Relaxed structures from a DFT study of As on Si's site at the C core of the basal 90° Shockley partial in SiC (P63mc)

They can include metastable forms and reference structures, such as a clean host or a free molecule. Learned potentials proposed many of the starting structures, and made any amorphous part.

The defect in the dipole's cell (AsC448Si447, charge -1), relaxed in r2SCAN:
896
Lattice="19.5527 -20.1928 -1.5565 17.7566 20.1928 1.5522 0 0 12.3107" pbc="T T T"
C 8.89 -5.509 -0.064
C 17.576 -17.965 -0.011
Si 19.368 -17.343 -0.005
C 19.453 -15.449 -0.007
Si 15.938 -14.795 -0.009
Si 21.243 -14.824 -0.007
C 15.97 -12.906 -0.01
C 21.283 -12.921 -0.01
Si 14.205 -12.275 -0.011
Si 19.512 -12.288 -0.01
Si 24.852 -12.308 -0.016
C 14.205 -10.403 -0.013
C 19.521 -10.396 -0.011
C 24.865 -10.395 -0.012
Si 12.429 -9.79 -0.015
Si 17.742 -9.766 -0.011
Si 23.083 -9.755 -0.01
Si 28.433 -9.758 -0.013
C 12.412 -7.919 -0.02
C 17.722 -7.874 -0.012
C 23.076 -7.844 -0.009
C 28.442 -7.828 -0.007
Si 8.883 -7.351 -0.035
Si 14.172 -7.286 -0.015
Si 19.49 -7.241 -0.011
Si 24.858 -7.197 -0.008
Si 30.234 -7.204 -0.015
C 14.135 -5.415 -0.013
C 19.438 -5.351 -0.01
C 24.83 -5.285 -0.003
C 30.26 -5.287 -0.019
Si 10.645 -4.887 -0.032
Si 5.406 -4.819 -0.024
Si 15.875 -4.749 -0.011
Si 21.202 -4.706 -0.011
Si 32.08 -4.688 -0.01
Si 26.618 -4.617 0.032
C 10.676 -3.067 -0.035
C 5.476 -2.939 -0.022
C 15.781 -2.858 -0.005
C 21.089 -2.811 -0.014
C 32.161 -2.783 -0.015
Si 13.99 -2.256 -0.01
Si 3.786 -2.242 0.012
Si 19.268 -2.198 -0.01
Si 24.642 -2.115 0.011
Si 30.374 -2.107 -0.027
C 13.785 -0.366 0.007
C 19.062 -0.313 -0.008
C 36.005 -0.304 -0.003
C 26.564 -2.683 0.092
C 4.051 -0.349 0.071
Si 5.941 0.224 0.121
Si 27.17 0.538 0.371
C 8.082 -3.001 1.345
Si 8.036 -4.855 1.447
Si 25.079 0.535 1.403
C 20.227 -17.98 1.536
C 22.118 -15.465 1.534
C 16.805 -15.433 1.529
Si 18.584 -14.809 1.53
Si 23.919 -14.85 1.528
C 13.326 -12.883 1.528
C 18.623 -12.913 1.529
C 23.953 -12.936 1.526
Si 16.856 -12.282 1.528
Si 22.178 -12.295 1.529
C 11.549 -10.412 1.526
C 16.86 -10.399 1.527
C 22.191 -10.393 1.529
C 27.539 -10.403 1.525
Si 9.772 -9.806 1.524
Si 15.084 -9.777 1.526
Si 20.408 -9.762 1.529
Si 25.76 -9.752 1.527
C 9.764 -7.944 1.512
C 15.065 -7.897 1.524
C 20.392 -7.862 1.528
C 25.762 -7.829 1.531
Si 11.529 -7.322 1.524
Si 16.824 -7.257 1.526
Si 22.167 -7.225 1.529
Si 27.549 -7.186 1.536
C 6.26 -5.452 1.515
C 11.508 -5.465 1.525
C 16.775 -5.373 1.528
C 22.12 -5.33 1.53
C 27.557 -5.266 1.547
Si 13.245 -4.792 1.523
Si 18.527 -4.726 1.528
Si 23.892 -4.675 1.533
Si 29.384 -4.655 1.534
C 2.883 -2.873 1.545
C 13.18 -2.909 1.534
C 18.417 -2.833 1.53
C 23.777 -2.781 1.535
C 29.454 -2.758 1.534
Si 6.363 -2.375 1.515
Si 11.402 -2.346 1.495
Si 16.612 -2.216 1.535
Si 21.94 -2.175 1.531
Si 33.115 -2.173 1.529
C 11.253 -0.482 1.523
C 16.396 -0.331 1.548
C 21.696 -0.293 1.528
C 33.356 -0.28 1.502
Si 19.895 0.328 1.536
Si 35.158 0.336 1.526
Si 29.924 0.395 1.525
C 8.958 2.208 1.487
C 14.387 2.18 1.543
C 19.727 2.22 1.538
Si 10.781 2.817 1.522
Si 16.154 2.82 1.54
Si 21.469 2.865 1.538
Si 31.857 2.894 1.545
C 5.248 4.697 1.542
C 10.699 4.699 1.531
C 16.071 4.714 1.54
C 21.397 4.749 1.544
C 31.92 4.779 1.544
Si 7.055 5.313 1.514
Si 12.481 5.333 1.538
Si 17.839 5.355 1.541
Si 28.426 5.458 1.548
C 7.077 7.236 1.53
C 12.449 7.24 1.541
C 17.8 7.251 1.542
C 23.119 7.282 1.547
C 28.426 7.321 1.543
Si 10.656 7.859 1.538
Si 16.015 7.872 1.542
Si 21.342 7.887 1.544
Si 26.651 7.916 1.548
C 10.658 9.778 1.543
C 16.008 9.767 1.544
C 21.329 9.763 1.544
C 26.644 9.774 1.539
Si 14.23 10.404 1.544
Si 19.558 10.396 1.544
Si 24.868 10.383 1.54
C 24.866 12.247 1.536
C 14.251 12.311 1.548
C 19.57 12.285 1.546
Si 16.04 12.93 1.548
Si 21.347 12.897 1.543
C 21.384 14.776 1.545
Si 27.661 -2.092 1.608
C 1.338 -0.318 1.553
Si 3.149 0.298 1.569
Si 14.564 0.28 1.57
C 3.349 2.193 1.556
C 30.082 2.288 1.559
C 24.911 2.386 1.55
Si 5.179 2.792 1.551
Si 26.662 2.991 1.602
C 26.665 4.846 1.574
Si 23.147 5.404 1.55
C 16.094 14.824 1.551
Si 17.891 15.449 1.551
C 18 17.345 1.558
Si 16.254 17.994 1.555
C 28.155 -0.239 1.738
C 6.685 -0.543 1.758
As 9.568 0.415 2.04
C 8.082 -0.56 2.544
Si 8.779 -2.377 2.917
Si 8.881 -7.333 3.044
C 8.874 -5.474 3.019
Si 10.613 -4.826 3.044
C 10.565 -2.926 3.045
Si 24.684 -2.119 3.043
C 24.413 -0.237 3
C 30.818 -0.249 3.016
Si 22.556 0.36 3.046
Si 7.909 2.778 3.031
C 7.945 4.68 3.048
C 17.572 -17.965 3.068
Si 19.365 -17.342 3.073
C 19.451 -15.448 3.07
Si 15.949 -14.782 3.069
Si 21.241 -14.823 3.071
C 15.977 -12.898 3.068
C 21.282 -12.92 3.068
Si 14.208 -12.277 3.068
Si 19.511 -12.288 3.068
Si 24.852 -12.306 3.064
C 14.207 -10.406 3.066
C 19.52 -10.396 3.068
C 24.865 -10.394 3.067
Si 12.431 -9.794 3.063
Si 17.741 -9.767 3.066
Si 23.083 -9.754 3.068
Si 28.433 -9.757 3.067
C 12.419 -7.928 3.057
C 17.721 -7.875 3.066
C 23.076 -7.844 3.068
C 28.442 -7.827 3.076
Si 14.174 -7.285 3.061
Si 19.489 -7.241 3.067
Si 24.858 -7.198 3.069
Si 30.235 -7.204 3.077
C 14.136 -5.411 3.06
C 19.437 -5.353 3.068
C 24.832 -5.288 3.069
C 30.262 -5.287 3.085
Si 5.41 -4.819 3.068
Si 15.875 -4.746 3.066
Si 21.2 -4.708 3.068
Si 32.087 -4.696 3.076
Si 26.622 -4.62 3.076
C 5.491 -2.945 3.078
C 15.776 -2.855 3.071
C 21.083 -2.816 3.068
C 32.181 -2.801 3.08
C 26.572 -2.687 3.079
Si 3.782 -2.25 3.085
Si 13.982 -2.243 3.075
Si 19.265 -2.199 3.07
Si 30.412 -2.111 3.071
C 13.715 -0.367 3.13
C 3.949 -0.35 3.121
C 19.05 -0.315 3.067
C 35.994 -0.302 3.077
Si 0.498 0.32 3.096
Si 17.247 0.31 3.077
Si 32.561 0.361 3.054
C 6.054 2.138 3.082
C 11.69 2.146 3.083
C 17.074 2.205 3.077
C 22.356 2.246 3.079
C 32.708 2.255 3.078
C 27.526 2.377 3.148
Si 2.484 2.829 3.098
Si 13.47 2.792 3.087
Si 18.826 2.843 3.075
Si 24.071 2.93 3.1
Si 34.484 2.87 3.079
Si 29.276 2.999 3.094
C 13.386 4.695 3.079
C 18.743 4.731 3.079
C 24.031 4.8 3.1
C 29.3 4.85 3.083
Si 9.76 5.295 3.072
Si 15.162 5.34 3.081
Si 20.501 5.374 3.081
Si 25.783 5.445 3.107
Si 31.07 5.436 3.083
C 9.758 7.221 3.078
C 15.126 7.245 3.082
C 20.464 7.262 3.082
C 25.77 7.31 3.091
Si 7.976 7.869 3.074
Si 13.337 7.866 3.083
Si 18.684 7.878 3.081
Si 23.994 7.904 3.086
Si 29.31 7.919 3.082
C 13.333 9.772 3.085
C 18.672 9.765 3.083
C 23.984 9.769 3.08
Si 11.554 10.422 3.083
Si 16.899 10.4 3.083
Si 22.212 10.392 3.081
C 11.568 12.346 3.086
C 16.918 12.298 3.086
C 22.218 12.271 3.081
Si 18.7 12.918 3.085
Si 23.994 12.873 3.073
Si 13.367 12.953 3.086
C 18.751 14.807 3.089
C 13.41 14.853 3.087
Si 20.539 15.426 3.087
Si 15.221 15.468 3.089
C 15.325 17.366 3.091
Si 18.909 17.978 3.098
Si 5.74 0.235 3.164
Si 11.795 0.228 3.175
Si 27.875 0.565 3.444
Si 8.294 0.221 4.332
C 8.046 -3.01 4.514
Si 29.968 0.541 4.474
C 8.762 2.102 4.535
C 20.224 -17.979 4.613
Si 22.032 -17.36 4.619
C 22.116 -15.463 4.61
C 16.803 -15.435 4.608
Si 18.583 -14.81 4.61
Si 23.916 -14.847 4.606
C 13.322 -12.89 4.607
C 18.623 -12.913 4.608
C 23.952 -12.935 4.603
Si 16.857 -12.281 4.608
Si 22.177 -12.294 4.606
C 11.549 -10.411 4.602
C 16.86 -10.399 4.606
C 22.19 -10.393 4.606
C 27.539 -10.404 4.604
Si 9.772 -9.805 4.598
Si 15.084 -9.775 4.604
Si 20.409 -9.761 4.606
Si 25.76 -9.751 4.606
C 9.764 -7.942 4.584
C 15.064 -7.893 4.602
C 20.394 -7.86 4.606
C 25.761 -7.827 4.609
Si 11.528 -7.319 4.586
Si 16.824 -7.256 4.604
Si 22.17 -7.222 4.607
Si 27.544 -7.177 4.615
C 6.254 -5.466 4.601
C 11.507 -5.457 4.576
C 16.774 -5.373 4.605
C 22.127 -5.325 4.607
C 27.534 -5.242 4.626
Si 8.018 -4.867 4.564
Si 13.248 -4.797 4.597
Si 18.527 -4.726 4.606
Si 23.904 -4.668 4.606
Si 29.338 -4.604 4.61
C 2.885 -2.867 4.626
C 13.184 -2.919 4.602
C 18.416 -2.834 4.609
C 23.812 -2.766 4.598
C 29.336 -2.63 4.606
Si 11.415 -2.363 4.617
Si 6.363 -2.301 4.624
Si 16.614 -2.216 4.609
Si 21.952 -2.172 4.6
Si 33.126 -2.174 4.611
C 1.343 -0.318 4.645
C 16.415 -0.33 4.618
C 21.698 -0.293 4.576
C 33.357 -0.282 4.609
Si 14.599 0.285 4.626
Si 19.895 0.328 4.596
Si 35.156 0.337 4.62
Si 25.119 0.387 4.599
C 3.356 2.19 4.643
C 14.408 2.183 4.62
C 19.723 2.22 4.613
C 24.959 2.285 4.632
C 30.14 2.39 4.622
Si 10.679 2.683 4.597
Si 5.191 2.786 4.642
Si 16.166 2.824 4.618
Si 21.463 2.865 4.615
Si 31.891 2.937 4.619
C 10.654 4.626 4.612
C 5.251 4.695 4.624
C 16.076 4.716 4.618
C 21.395 4.751 4.62
C 26.663 4.833 4.649
C 31.94 4.808 4.62
Si 7.056 5.315 4.606
Si 12.454 5.298 4.615
Si 17.842 5.357 4.619
Si 23.141 5.417 4.627
Si 28.426 5.448 4.632
C 7.077 7.237 4.613
C 12.437 7.221 4.618
C 17.802 7.253 4.621
C 23.115 7.29 4.624
C 28.426 7.315 4.623
Si 10.654 7.86 4.618
Si 16.016 7.872 4.62
Si 21.34 7.891 4.622
Si 26.651 7.915 4.627
C 10.658 9.779 4.621
C 16.008 9.768 4.622
C 21.328 9.767 4.62
C 26.643 9.774 4.616
Si 14.231 10.407 4.623
Si 19.558 10.397 4.622
Si 24.869 10.387 4.617
C 14.251 12.314 4.625
C 19.57 12.286 4.623
C 24.867 12.255 4.613
Si 16.041 12.931 4.625
Si 21.347 12.898 4.621
C 16.094 14.825 4.627
C 21.387 14.777 4.624
Si 17.891 15.451 4.629
C 17.999 17.349 4.635
Si 16.25 17.995 4.632
Si 27.38 -2.064 4.674
C 6.544 -0.405 4.725
Si 3.159 0.296 4.675
Si 26.669 2.973 4.675
C 11.036 -0.54 4.829
C 26.894 -0.233 4.799
C 9.486 -0.554 5.5
Si 8.971 -2.383 5.99
C 17.575 -17.965 6.145
C 19.453 -15.449 6.149
Si 15.939 -14.795 6.146
C 15.97 -12.906 6.145
C 21.283 -12.92 6.147
Si 14.205 -12.275 6.144
Si 19.512 -12.288 6.146
Si 24.852 -12.308 6.142
C 14.205 -10.404 6.142
C 19.521 -10.396 6.145
C 24.865 -10.395 6.144
Si 12.429 -9.79 6.14
Si 17.742 -9.766 6.144
Si 23.084 -9.755 6.145
Si 28.434 -9.758 6.143
C 12.413 -7.919 6.132
C 17.722 -7.874 6.143
C 23.076 -7.844 6.146
C 28.442 -7.828 6.149
Si 8.882 -7.346 6.124
Si 14.171 -7.282 6.14
Si 19.49 -7.241 6.144
Si 24.858 -7.197 6.148
Si 30.234 -7.204 6.14
C 8.887 -5.5 6.099
C 14.132 -5.407 6.14
C 19.439 -5.352 6.144
C 30.26 -5.287 6.136
Si 10.643 -4.885 6.133
Si 5.408 -4.813 6.14
Si 15.874 -4.748 6.143
Si 21.203 -4.706 6.145
Si 32.08 -4.688 6.145
C 10.654 -3.058 6.135
C 5.481 -2.933 6.147
C 15.778 -2.858 6.148
C 21.091 -2.811 6.141
C 32.161 -2.783 6.141
Si 13.989 -2.254 6.148
Si 19.27 -2.198 6.144
Si 30.374 -2.107 6.128
C 19.066 -0.312 6.147
C 24.235 -0.261 6.102
C 30.64 -0.216 6.08
Si 22.491 0.35 6.127
Si 32.494 0.371 6.126
C 11.691 2.121 6.137
C 22.347 2.246 6.15
Si 7.938 2.737 6.113
Si 13.467 2.792 6.147
C 7.951 4.661 6.139
Si 9.758 5.286 6.149
Si 19.367 -17.343 6.152
Si 21.242 -14.824 6.15
C 24.83 -5.285 6.152
Si 26.618 -4.617 6.187
C 26.564 -2.683 6.247
Si 3.784 -2.24 6.174
Si 24.643 -2.115 6.166
C 13.793 -0.365 6.171
C 4.018 -0.345 6.234
C 36.003 -0.304 6.154
Si 11.992 0.223 6.213
Si 0.491 0.321 6.173
Si 17.251 0.311 6.156
C 6.081 2.147 6.196
C 17.075 2.205 6.158
C 32.697 2.256 6.157
C 27.515 2.354 6.227
Si 18.828 2.841 6.156
Si 24.066 2.934 6.154
Si 29.268 2.947 6.176
Si 34.48 2.867 6.161
C 13.384 4.69 6.153
C 18.744 4.73 6.158
C 24.029 4.802 6.158
C 29.293 4.819 6.169
Si 15.161 5.338 6.155
Si 20.502 5.373 6.16
Si 25.783 5.443 6.181
Si 31.063 5.425 6.161
C 9.758 7.217 6.154
C 15.125 7.242 6.157
C 20.465 7.262 6.161
C 25.77 7.309 6.167
Si 7.977 7.869 6.154
Si 13.335 7.861 6.156
Si 18.684 7.879 6.16
Si 23.994 7.904 6.163
Si 29.31 7.921 6.159
C 13.334 9.768 6.159
C 18.673 9.765 6.161
C 23.984 9.77 6.157
Si 11.556 10.417 6.161
Si 16.899 10.4 6.161
Si 22.212 10.391 6.159
C 11.574 12.335 6.165
C 16.918 12.299 6.164
C 22.216 12.268 6.159
Si 13.369 12.95 6.166
Si 18.7 12.919 6.163
Si 23.991 12.866 6.155
C 13.416 14.849 6.169
C 18.751 14.808 6.166
Si 20.539 15.429 6.166
Si 15.224 15.466 6.168
C 15.331 17.364 6.172
Si 18.909 17.979 6.178
Si 5.884 0.244 6.294
Si 27.169 0.537 6.526
Si 9.397 0.209 7.334
Si 8.037 -4.849 7.626
C 8.092 -2.999 7.556
Si 25.079 0.535 7.558
C 8.972 2.112 7.573
C 20.226 -17.98 7.694
Si 22.036 -17.363 7.7
C 22.117 -15.465 7.691
C 16.805 -15.433 7.685
Si 23.92 -14.852 7.686
Si 18.583 -14.808 7.686
C 13.326 -12.884 7.684
C 18.623 -12.912 7.684
C 23.953 -12.938 7.683
Si 16.856 -12.282 7.683
Si 22.178 -12.295 7.685
C 11.549 -10.413 7.68
C 16.86 -10.399 7.682
C 22.191 -10.394 7.684
C 27.54 -10.406 7.682
Si 9.773 -9.807 7.678
Si 15.084 -9.777 7.68
Si 20.408 -9.762 7.684
Si 25.761 -9.753 7.683
C 9.765 -7.946 7.666
C 15.065 -7.897 7.676
C 20.392 -7.862 7.684
C 25.762 -7.83 7.686
Si 11.53 -7.325 7.677
Si 16.824 -7.257 7.681
Si 22.167 -7.225 7.685
Si 27.549 -7.186 7.691
C 6.261 -5.452 7.674
C 11.51 -5.471 7.677
C 16.776 -5.373 7.681
C 22.12 -5.331 7.685
C 27.557 -5.266 7.703
Si 13.24 -4.788 7.679
Si 18.528 -4.726 7.683
Si 23.892 -4.675 7.688
Si 29.384 -4.655 7.689
C 2.88 -2.873 7.702
C 13.172 -2.898 7.686
C 18.42 -2.834 7.683
C 23.778 -2.781 7.69
C 29.454 -2.758 7.69
Si 6.381 -2.358 7.686
Si 11.392 -2.319 7.675
Si 16.617 -2.217 7.687
Si 21.94 -2.175 7.686
Si 33.115 -2.173 7.684
C 11.151 -0.425 7.728
C 1.331 -0.317 7.715
C 16.41 -0.331 7.7
C 21.697 -0.293 7.683
C 33.356 -0.28 7.658
Si 3.139 0.301 7.735
Si 14.591 0.284 7.72
Si 19.897 0.328 7.691
Si 35.157 0.336 7.683
Si 29.925 0.395 7.68
C 3.345 2.195 7.716
C 14.389 2.179 7.697
C 19.728 2.22 7.694
C 30.082 2.288 7.714
C 24.911 2.386 7.706
Si 5.176 2.796 7.713
Si 10.757 2.758 7.669
Si 16.156 2.822 7.695
Si 21.47 2.865 7.693
Si 31.857 2.894 7.701
C 5.245 4.701 7.701
C 10.691 4.665 7.686
C 16.071 4.714 7.695
C 21.398 4.749 7.699
C 26.665 4.846 7.729
C 31.92 4.779 7.699
Si 7.055 5.312 7.677
Si 12.471 5.317 7.693
Si 17.839 5.355 7.696
Si 23.148 5.404 7.706
Si 28.426 5.458 7.704
C 7.076 7.236 7.69
C 12.445 7.23 7.696
C 17.799 7.251 7.698
C 23.119 7.282 7.702
C 28.426 7.321 7.698
Si 10.655 7.856 7.695
Si 16.014 7.87 7.698
Si 21.343 7.888 7.7
Si 26.651 7.916 7.703
C 10.658 9.776 7.699
C 16.007 9.766 7.7
C 21.329 9.765 7.698
C 26.644 9.775 7.693
Si 14.23 10.403 7.7
Si 19.559 10.396 7.699
Si 24.868 10.385 7.696
C 14.251 12.31 7.703
C 19.571 12.286 7.701
C 24.866 12.25 7.692
Si 16.04 12.93 7.703
Si 21.348 12.899 7.699
C 16.094 14.824 7.706
C 21.387 14.778 7.701
Si 17.891 15.45 7.707
C 17.999 17.346 7.714
Si 16.253 17.994 7.71
Si 27.661 -2.092 7.763
Si 26.662 2.991 7.757
C 6.695 -0.511 7.881
C 28.155 -0.239 7.893
C 8.192 -0.481 8.547
Si 7.946 2.71 9.143
C 17.571 -17.964 9.224
Si 19.364 -17.341 9.229
C 19.45 -15.448 9.226
Si 15.949 -14.782 9.224
Si 21.24 -14.823 9.227
C 15.977 -12.898 9.223
C 21.281 -12.92 9.224
Si 14.208 -12.277 9.224
Si 19.511 -12.288 9.224
Si 24.856 -12.312 9.218
C 14.207 -10.407 9.221
C 19.52 -10.396 9.223
C 24.867 -10.398 9.222
Si 12.432 -9.796 9.218
Si 17.741 -9.767 9.222
Si 23.085 -9.756 9.223
Si 28.433 -9.758 9.222
C 12.42 -7.931 9.211
C 17.721 -7.875 9.221
C 23.077 -7.845 9.224
C 28.442 -7.828 9.231
Si 8.883 -7.339 9.2
Si 14.174 -7.286 9.213
Si 19.489 -7.242 9.222
Si 24.859 -7.199 9.225
Si 30.235 -7.204 9.232
C 8.879 -5.488 9.177
C 14.139 -5.414 9.21
C 19.437 -5.353 9.223
C 24.832 -5.288 9.225
C 30.262 -5.287 9.241
Si 5.41 -4.818 9.222
Si 10.616 -4.83 9.198
Si 15.877 -4.748 9.219
Si 21.2 -4.708 9.224
Si 32.087 -4.696 9.231
Si 26.622 -4.62 9.232
C 10.586 -2.958 9.196
C 5.489 -2.942 9.229
C 15.784 -2.857 9.222
C 21.083 -2.816 9.223
C 32.18 -2.801 9.236
C 26.572 -2.688 9.234
Si 8.836 -2.269 9.154
Si 13.992 -2.253 9.228
Si 3.783 -2.25 9.24
Si 19.266 -2.2 9.225
Si 24.683 -2.119 9.199
Si 30.411 -2.111 9.227
C 19.053 -0.316 9.223
C 35.993 -0.302 9.235
C 24.412 -0.237 9.155
C 30.817 -0.249 9.171
Si 17.252 0.31 9.233
Si 22.556 0.36 9.202
Si 32.561 0.361 9.209
C 6.067 2.128 9.233
C 11.671 2.115 9.231
C 17.073 2.204 9.232
C 22.356 2.246 9.235
C 32.708 2.255 9.234
Si 13.454 2.781 9.238
Si 18.826 2.843 9.231
Si 34.483 2.871 9.235
Si 29.276 2.999 9.249
C 7.955 4.642 9.191
C 13.38 4.684 9.233
C 18.743 4.73 9.234
C 29.3 4.85 9.238
Si 9.76 5.278 9.222
Si 15.158 5.335 9.236
Si 20.501 5.373 9.236
Si 31.07 5.436 9.238
C 9.758 7.211 9.232
C 15.124 7.24 9.237
C 20.464 7.262 9.237
C 25.77 7.31 9.246
Si 7.978 7.864 9.23
Si 13.334 7.861 9.237
Si 18.684 7.878 9.237
Si 23.994 7.904 9.241
Si 29.31 7.919 9.237
C 13.333 9.769 9.239
C 18.672 9.765 9.238
C 23.984 9.768 9.235
Si 11.554 10.421 9.238
Si 16.899 10.4 9.238
Si 22.213 10.392 9.237
C 11.568 12.346 9.242
C 16.918 12.298 9.241
C 22.218 12.271 9.237
Si 18.7 12.918 9.241
Si 23.994 12.874 9.231
Si 13.366 12.952 9.241
C 18.75 14.807 9.244
C 13.41 14.853 9.242
Si 20.538 15.427 9.243
Si 15.221 15.467 9.244
C 15.324 17.366 9.246
C 3.963 -0.351 9.275
C 13.74 -0.366 9.264
Si 5.766 0.229 9.307
Si 11.875 0.2 9.298
Si 0.496 0.32 9.255
C 27.526 2.377 9.304
Si 24.071 2.929 9.255
C 24.031 4.8 9.255
Si 25.783 5.445 9.262
Si 18.906 17.978 9.255
Si 27.875 0.565 9.599
Si 8.364 0.19 10.373
Si 29.968 0.54 10.629
C 9.766 -7.949 10.739
Si 11.529 -7.323 10.741
C 11.513 -5.466 10.729
Si 8.013 -4.878 10.711
C 8.029 -3.049 10.661
Si 11.445 -2.372 10.744
C 21.697 -0.293 10.732
C 8.802 2.07 10.678
C 20.226 -17.978 10.767
Si 22.035 -17.361 10.771
C 22.117 -15.464 10.764
C 16.803 -15.435 10.764
Si 23.919 -14.851 10.758
Si 18.583 -14.81 10.766
C 13.323 -12.891 10.763
C 18.622 -12.913 10.764
C 23.953 -12.938 10.757
Si 16.856 -12.281 10.763
Si 22.178 -12.295 10.761
C 11.55 -10.413 10.758
C 16.86 -10.399 10.762
C 22.191 -10.394 10.762
C 27.539 -10.406 10.758
Si 9.773 -9.808 10.754
Si 15.084 -9.775 10.759
Si 20.409 -9.761 10.761
Si 25.76 -9.752 10.761
C 15.064 -7.894 10.756
C 20.394 -7.86 10.761
C 25.761 -7.828 10.764
Si 16.823 -7.256 10.759
Si 22.17 -7.222 10.762
Si 27.544 -7.177 10.77
C 6.248 -5.48 10.752
C 16.774 -5.373 10.76
C 22.127 -5.325 10.762
C 27.534 -5.242 10.782
Si 13.256 -4.805 10.751
Si 18.527 -4.727 10.762
Si 23.904 -4.668 10.762
Si 29.338 -4.604 10.766
C 2.883 -2.868 10.779
C 13.213 -2.939 10.754
C 18.417 -2.835 10.764
C 23.811 -2.766 10.753
C 29.336 -2.63 10.762
Si 6.38 -2.315 10.767
Si 16.615 -2.218 10.765
Si 21.951 -2.173 10.756
Si 33.126 -2.174 10.767
Si 27.38 -2.064 10.829
C 6.615 -0.42 10.842
C 1.351 -0.318 10.801
C 16.416 -0.332 10.771
C 33.356 -0.282 10.765
Si 3.175 0.294 10.828
Si 14.602 0.283 10.782
Si 19.894 0.327 10.753
Si 35.155 0.337 10.776
Si 25.119 0.387 10.754
C 3.363 2.188 10.797
C 14.399 2.181 10.772
C 19.723 2.22 10.768
C 24.959 2.284 10.787
C 30.14 2.39 10.778
Si 10.684 2.673 10.751
Si 5.203 2.775 10.791
Si 16.161 2.823 10.772
Si 21.463 2.865 10.77
Si 31.89 2.937 10.775
Si 26.669 2.973 10.831
C 10.657 4.62 10.764
C 5.256 4.685 10.779
C 16.074 4.714 10.772
C 21.395 4.75 10.775
C 26.663 4.833 10.804
C 31.94 4.808 10.775
Si 7.067 5.289 10.753
Si 12.453 5.295 10.77
Si 17.841 5.356 10.774
Si 23.141 5.416 10.782
Si 28.426 5.447 10.787
C 7.08 7.222 10.766
C 12.437 7.219 10.774
C 17.801 7.252 10.775
C 23.115 7.289 10.779
C 28.426 7.314 10.778
Si 10.653 7.857 10.77
Si 16.015 7.871 10.775
Si 21.34 7.89 10.776
Si 26.652 7.914 10.782
C 10.658 9.776 10.775
C 16.008 9.766 10.776
C 21.327 9.765 10.775
C 26.644 9.772 10.771
Si 14.231 10.407 10.776
Si 19.558 10.396 10.777
Si 24.869 10.384 10.772
C 24.867 12.25 10.767
C 14.251 12.314 10.779
C 19.57 12.285 10.778
Si 16.04 12.931 10.78
Si 21.347 12.898 10.777
C 16.093 14.825 10.782
C 21.386 14.777 10.779
Si 17.89 15.451 10.784
C 17.997 17.348 10.791
Si 16.249 17.995 10.788
C 11.118 -0.549 10.864
C 26.894 -0.233 10.954
C 9.611 -0.809 11.131
Si 9.022 -2.328 12.046
C 30.639 -0.216 12.236
C 24.235 -0.261 12.258
Si 11.965 0.224 12.311
Si 0.495 0.321 12.326
Si 17.244 0.309 12.314
Si 22.491 0.35 12.282
Si 32.494 0.371 12.282
C 6.096 2.128 12.348
C 11.679 2.128 12.299
C 17.072 2.204 12.312
C 22.347 2.246 12.305
C 32.696 2.256 12.312
Si 7.948 2.695 12.254
Si 13.462 2.79 12.305
Si 18.826 2.84 12.31
Si 24.066 2.934 12.309
Si 29.268 2.947 12.332
Si 34.479 2.868 12.316
C 7.962 4.638 12.294
C 13.384 4.691 12.309
C 18.743 4.729 12.313
C 24.029 4.802 12.314
C 29.293 4.819 12.325
Si 9.761 5.288 12.297
Si 15.161 5.338 12.31
Si 20.502 5.372 12.315
Si 25.783 5.443 12.336
Si 31.063 5.425 12.316
C 9.758 7.217 12.308
C 15.126 7.242 12.313
C 20.464 7.261 12.316
C 25.77 7.308 12.323
Si 7.978 7.866 12.305
Si 13.337 7.864 12.31
Si 18.684 7.878 12.315
Si 23.994 7.903 12.318
Si 29.31 7.92 12.315
C 13.335 9.77 12.313
C 18.672 9.765 12.315
C 23.983 9.767 12.313
Si 11.556 10.417 12.315
Si 16.899 10.4 12.316
Si 22.21 10.388 12.314
C 11.574 12.335 12.319
C 16.917 12.298 12.318
C 22.213 12.263 12.314
Si 13.369 12.95 12.32
Si 18.7 12.918 12.318
Si 23.988 12.859 12.308
C 13.416 14.849 12.324
C 18.75 14.808 12.321
Si 20.538 15.429 12.32
Si 15.224 15.466 12.323
C 15.331 17.364 12.327
Si 18.909 17.979 12.333
C 27.515 2.354 12.382
